Relaxed surfaces of Lu2MnS4 (Fd-3m)

Miller indices refer to the conventional cell with roughly a = 10.9 Å. A slab's termination, or an adsorbate's site, needn't be the most stable one. Unless it was free, the lattice is the bulk crystal's, which may come from another functional.

A (100) slab (16 Lu, 8 Mn and 32 S atoms), relaxed in r2SCAN with the first 26 atoms held:
56
Lattice="7.7043 0 0 0 15.4086 0 0 0 26.1324" pbc="T T F"
Lu 0 0 11.705
Lu 0 3.852 11.705
S 1.855 5.778 11.655
S 5.849 5.778 11.655
Lu 0 7.704 11.705
Lu 0 11.556 11.705
S 1.855 13.483 11.655
S 5.849 13.483 11.655
S 1.855 1.926 11.755
S 5.849 1.926 11.755
S 1.855 9.63 11.755
S 5.849 9.63 11.755
Mn 3.852 5.778 13.066
Mn 3.852 13.483 13.066
S 0 0.071 14.378
Lu 1.926 1.926 14.428
Lu 5.778 1.926 14.428
S 0 3.781 14.378
S 0 7.775 14.378
Lu 1.926 9.63 14.428
Lu 5.778 9.63 14.428
S 0 11.485 14.378
S 3.852 0.071 14.478
S 3.852 3.781 14.478
S 3.852 7.775 14.478
S 3.852 11.485 14.478
S 3.83 4.032 8.835
S 3.615 7.796 8.828
S 3.741 11.555 8.801
S 3.877 15.257 8.842
S 7.6 4.137 9.039
S 7.691 7.686 9.016
S 0.078 11.554 9.029
Lu 1.908 5.739 9.103
Lu 5.654 5.834 9.118
Mn 1.534 9.563 9.096
Lu 5.7 13.443 9.107
Lu 1.964 13.531 9.109
S 7.654 15.139 9.051
Mn 3.865 1.931 10.15
Mn 4.061 9.687 10.231
Mn 0.002 5.757 15.964
Mn 7.703 11.705 16.825
Mn 7.703 15.307 16.817
Lu 3.852 3.891 17.032
Lu 3.853 7.657 17.035
Lu 3.851 11.659 17.013
Lu 3.851 15.303 17.01
S 2.016 1.77 17.119
S 5.687 1.77 17.121
S 2.013 9.778 17.098
S 5.685 9.779 17.108
S 2.068 5.778 17.285
S 5.637 5.777 17.282
S 1.87 13.477 17.362
S 5.832 13.477 17.358

A (111) slab (16 Lu, 8 Mn and 32 S atoms), relaxed in r2SCAN:
56
Lattice="7.7043 0 0 0 13.3417 0 0 0 27.8199" pbc="T T F"
Lu 3.852 4.475 8.046
S 1.851 9.994 9.138
S 5.854 9.994 9.138
S 0 13.335 9.131
S 1.979 3.407 9.211
S 5.726 3.407 9.211
S 3.852 6.605 9.241
S 3.852 0.061 9.293
S 0 6.599 9.393
Mn 3.852 9.091 9.829
Mn 0 2.087 10.04
Lu 1.9 12.189 10.523
Lu 5.804 12.189 10.523
Lu 0 8.933 10.609
Lu 3.852 2.122 10.795
Lu 1.866 5.629 10.874
Lu 5.838 5.629 10.874
S 0 11.138 12.144
S 3.852 4.424 12.211
S 3.852 11.138 12.214
S 1.932 1.077 12.258
S 5.773 1.077 12.258
S 0 4.478 12.375
S 1.873 7.783 12.371
S 5.831 7.783 12.371
Mn 0 2.188 13.264
Mn 3.852 8.933 13.31
Lu 3.852 13.216 13.818
Lu 0 6.792 14.009
Mn 0 11.074 14.518
Mn 3.852 4.478 14.561
S 3.852 2.188 15.451
S 1.979 12.225 15.456
S 5.725 12.225 15.456
S 0 2.242 15.615
S 1.921 5.589 15.568
S 5.783 5.589 15.568
S 0 8.869 15.612
S 3.852 8.87 15.684
Lu 1.986 1.037 16.953
Lu 5.719 1.037 16.953
Lu 0 4.544 17.031
Lu 3.852 11.075 17.218
Lu 1.952 7.819 17.304
Lu 5.752 7.819 17.304
Mn 3.852 4.58 17.781
Mn 0 10.919 18.001
S 3.852 0.068 18.434
S 0 6.605 18.534
S 0 0.061 18.587
S 1.874 3.26 18.615
S 5.83 3.26 18.615
S 3.852 6.672 18.695
S 2.002 10.013 18.689
S 5.703 10.013 18.689
Lu 0 2.193 19.78

A (100) slab (16 Lu, 8 Mn and 32 S atoms, net moment 0.3 μB), relaxed in r2SCAN with the first 28 atoms held:
56
Lattice="7.7043 0 0 0 15.4086 0 0 0 24.8208" pbc="T T F"
S 3.852 3.923 10.343
S 3.852 7.633 10.343
S 3.852 11.627 10.343
S 3.852 15.338 10.343
S 0 3.923 10.443
Lu 1.926 5.778 10.393
Lu 5.778 5.778 10.393
S 0 7.633 10.443
S 0 11.627 10.443
Lu 1.926 13.483 10.393
Lu 5.778 13.483 10.393
S 0 15.338 10.443
Mn 3.852 1.926 11.755
Mn 3.852 9.63 11.755
Lu 0 0 13.116
Lu 0 3.852 13.116
S 1.855 5.778 13.066
S 5.849 5.778 13.066
Lu 0 7.704 13.116
Lu 0 11.556 13.116
S 1.855 13.483 13.066
S 5.849 13.483 13.066
S 1.855 1.926 13.166
S 5.849 1.926 13.166
S 1.855 9.63 13.166
S 5.849 9.63 13.166
Mn 3.852 5.778 14.478
Mn 3.852 13.483 14.478
S 2.056 1.928 7.534
S 5.648 1.925 7.534
S 2.056 9.629 7.534
S 5.648 9.632 7.534
Lu 3.851 0.021 7.765
Lu 3.853 3.832 7.765
S 2.078 5.778 7.812
S 5.643 5.778 7.837
Lu 3.853 7.725 7.765
Lu 3.851 11.536 7.765
S 2.061 13.483 7.837
S 5.626 13.483 7.812
Mn 0 1.926 8.712
Mn 0 9.63 8.712
Mn 6.372 5.778 15.625
Mn 1.332 13.483 15.625
Lu 5.678 1.83 15.671
Lu 2.026 2.022 15.671
Lu 2.026 9.534 15.671
Lu 5.678 9.727 15.671
S 0.085 0.137 15.884
S 7.619 3.715 15.884
S 7.619 7.842 15.884
S 0.085 11.419 15.884
S 3.724 0.035 15.977
S 3.98 3.817 15.977
S 3.98 7.739 15.977
S 3.724 11.522 15.977

A (311) slab (32 Lu, 16 Mn and 64 S atoms), relaxed in r2SCAN with the first 38 atoms held:
112
Lattice="13.3417 0 0 -4.4439 14.7516 0 0 0 28.38" pbc="T T F"
Mn 5.558 3.689 12.182
Mn 3.336 11.065 12.182
S 2.182 6.694 12.517
S -0.04 14.07 12.517
S 10.005 2.945 12.638
S 3.252 2.994 12.608
S 8.853 6.768 12.638
S 7.783 10.32 12.638
S 1.03 10.37 12.608
S 6.631 14.144 12.638
Lu 12.228 1.678 13.414
Lu 10.006 9.053 13.414
S 1.11 0.411 14.19
S 7.862 0.361 14.22
S 0.04 3.963 14.19
S 5.64 7.737 14.22
S -1.112 7.786 14.19
S -2.182 11.339 14.19
S 6.71 4.037 14.311
S 4.488 11.413 14.311
Mn 3.335 7.042 14.646
Mn 1.113 14.418 14.646
Lu 2.222 2.683 15.057
Lu 8.893 2.683 15.057
Lu 7.782 6.371 15.057
Lu 0 10.059 15.057
Lu 6.671 10.059 15.057
Lu 5.56 13.747 15.057
Mn -1.113 5.701 15.467
Mn -3.335 13.077 15.467
S 11.075 1.33 15.802
S 8.853 8.706 15.802
S 4.404 1.404 15.923
S 3.334 4.956 15.923
S 9.923 5.006 15.893
S 2.182 8.78 15.923
S 1.112 12.332 15.923
S 7.701 12.381 15.893
S -1.024 3.824 7.417
S -3.246 11.2 7.417
S 5.767 3.751 7.558
S 3.545 11.127 7.558
S 6.861 0.037 7.826
S 4.639 7.413 7.826
Lu 7.718 2.372 8.637
Lu 0.024 5.68 8.617
Lu 5.496 9.748 8.637
Lu -2.198 13.056 8.617
Mn 3.901 3.028 8.736
Lu 6.659 5.967 8.658
Mn 1.679 10.403 8.736
Lu 4.437 13.342 8.658
S 3.23 0.77 9.209
S 8.892 4.666 9.169
S 1.008 8.146 9.209
S 6.67 12.042 9.169
S 9.936 1.002 9.306
Mn 11.765 2.585 9.263
S 7.714 8.378 9.306
Mn 9.543 9.961 9.263
S 2.247 4.675 9.372
S 0.025 12.051 9.372
Lu 3.337 7.031 10.054
Lu 1.115 14.406 10.054
S 6.641 1.93 10.938
S -1.065 5.657 10.921
S 4.419 9.306 10.938
S -3.287 13.033 10.921
S 0.049 2.041 11.017
S 5.525 5.772 10.957
S -2.173 9.417 11.017
S 3.303 13.148 10.957
Mn 9.863 5.013 11.311
Mn 7.641 12.389 11.311
Lu 2.204 0.651 11.787
Lu 8.915 0.683 11.814
Lu -0.017 8.027 11.787
Lu 6.693 8.058 11.814
Lu 1.128 4.349 11.868
Lu -1.094 11.724 11.868
Lu 5.528 3.624 16.797
Lu 3.306 11 16.797
S 1.167 2.458 17.516
S 7.835 2.465 17.499
S 6.741 5.922 17.452
S 0.072 6.108 17.502
S -1.055 9.834 17.516
S 5.613 9.841 17.499
S 4.519 13.298 17.452
S -2.15 13.484 17.502
Mn 7.357 0.19 18.065
Mn 12.167 1.852 18.067
Mn 5.135 7.566 18.065
Mn 9.945 9.228 18.067
Lu 9.017 4.746 18.295
Lu 2.323 4.795 18.276
Lu 6.795 12.121 18.295
Lu 0.101 12.171 18.276
Lu 3.317 1.048 18.614
Lu 1.095 8.424 18.614
S 4.342 3.412 19.069
S 2.12 10.788 19.069
S 3.254 7.016 19.216
S 9.696 7.083 19.168
S 1.032 14.392 19.216
S 7.474 14.459 19.168
S 11.072 3.603 19.358
S 8.85 10.979 19.358
Lu -1.392 6.056 19.633
Lu -3.614 13.432 19.633
S 2.278 0.281 20.777
S 0.056 7.657 20.777

A (310) slab (24 Lu, 12 Mn and 48 S atoms), relaxed in r2SCAN with the first 28 atoms held:
84
Lattice="10.8924 0 0 0 17.2273 0 0 0 24.8102" pbc="T T F"
S 0.05 0.798 11.129
Lu 2.723 0.861 11.097
S 5.396 0.925 11.065
S 10.843 9.412 11.129
S 5.496 9.538 11.065
Lu 8.169 9.475 11.097
S 2.773 3.414 11.895
S 8.119 12.027 11.895
Lu 5.446 3.445 11.959
S 8.119 3.477 12.022
Mn 4.085 7.752 11.959
S 2.773 12.091 12.022
Lu 5.446 12.059 11.959
Mn 6.808 16.366 11.959
Lu 8.169 6.03 12.82
S 10.843 6.093 12.788
Lu 2.723 14.643 12.82
S 0.05 14.707 12.788
S 5.496 5.966 12.852
S 5.396 14.58 12.852
S 8.219 8.582 13.618
S 2.673 17.196 13.618
Lu 0 0 13.681
S 8.219 0.032 13.745
Mn 1.362 4.307 13.681
Lu 0 8.614 13.681
S 2.673 8.645 13.745
Mn 9.531 12.92 13.681
S 5.208 7.954 7.452
S 5.685 16.567 7.452
S 0.362 7.522 7.583
S 10.531 16.136 7.583
Lu 2.664 8.205 8.05
Lu 8.228 16.819 8.05
S 8.009 2.052 8.448
S 2.884 10.666 8.448
Lu 5.423 1.71 8.597
S 2.841 1.788 8.64
Lu 5.469 10.324 8.597
S 8.051 10.402 8.64
Mn 6.186 6.488 8.986
Mn 4.706 15.101 8.986
S 5.275 4.306 9.379
S 0.03 4.351 9.372
S 5.617 12.919 9.379
S 10.863 12.964 9.372
Lu 2.55 4.202 9.483
Lu 8.342 12.816 9.483
Lu 10.84 6.866 9.975
Lu 0.052 15.48 9.975
Mn 9.566 2.614 10.183
S 2.695 6.828 10.245
Mn 1.327 11.228 10.183
S 8.198 15.441 10.245
S 8.138 6.93 10.316
S 2.755 15.544 10.316
S 10.888 2.518 14.607
Lu 8.189 2.634 14.639
S 5.519 2.695 14.579
S 0.004 11.132 14.607
Lu 2.704 11.248 14.639
S 5.374 11.309 14.579
Lu 5.281 5.272 15.293
Lu 5.612 13.885 15.293
S 7.989 5.216 15.423
S 2.904 13.83 15.423
Mn 4.284 0.849 15.474
Mn 6.608 9.463 15.474
S 2.711 5.168 15.569
S 8.181 13.782 15.569
Mn 8.534 7.501 16.067
Lu 2.76 7.741 16.114
Mn 2.358 16.115 16.067
Lu 8.132 16.354 16.114
S 0.066 7.651 16.196
S 10.826 16.265 16.196
S 5.327 7.618 16.39
S 5.566 16.232 16.39
Lu 0.18 1.466 16.898
Lu 10.712 10.08 16.898
S 8.508 1.572 17.104
S 2.385 10.186 17.104
S 2.695 0.938 17.25
S 8.198 9.552 17.25

A (100) slab (16 Lu, 8 Mn and 32 S atoms), relaxed in r2SCAN:
56
Lattice="7.7043 0 0 0 15.4086 0 0 0 26.2323" pbc="T T F"
S 3.852 11.683 7.493
S 3.852 15.282 7.493
S 0 11.707 7.767
Lu 1.934 13.483 7.849
Lu 5.771 13.483 7.849
S 0 15.258 7.767
Mn 3.852 1.199 9.375
Mn 3.852 10.358 9.375
Lu 0 0.04 10.343
S 1.827 5.778 10.267
S 5.877 5.778 10.267
Lu 0 11.517 10.343
S 1.831 1.986 10.429
S 5.873 1.986 10.429
S 1.831 9.57 10.429
S 5.873 9.57 10.429
S 1.871 13.483 10.446
S 5.833 13.483 10.446
Lu 0 3.982 10.541
Lu 0 7.575 10.541
Mn 3.852 5.778 11.65
Mn 3.852 13.483 11.802
S 0 0.074 13.066
S 3.852 0.088 13.117
Lu 1.926 1.926 13.117
Lu 5.778 1.926 13.117
S 0 3.765 13.116
S 0 7.792 13.116
Lu 1.926 9.63 13.117
Lu 5.778 9.63 13.117
S 0 11.483 13.066
S 3.852 11.468 13.117
S 3.852 3.779 13.168
S 3.852 7.778 13.168
Mn 0 5.778 14.433
Mn 0 13.483 14.583
Lu 3.852 11.686 15.692
Lu 3.852 15.279 15.692
S 2.021 1.866 15.804
S 5.683 1.866 15.804
S 1.981 5.778 15.788
S 5.723 5.778 15.788
S 2.021 9.69 15.804
S 5.683 9.69 15.804
Lu 3.852 3.812 15.891
Lu 3.852 7.744 15.891
S 2.025 13.483 15.965
S 5.68 13.483 15.965
Mn 0 2.652 16.86
Mn 0 8.904 16.86
Lu 1.918 5.778 18.385
Lu 5.786 5.778 18.385
S 3.852 4.002 18.465
S 3.852 7.554 18.465
S 0 3.979 18.741
S 0 7.577 18.741
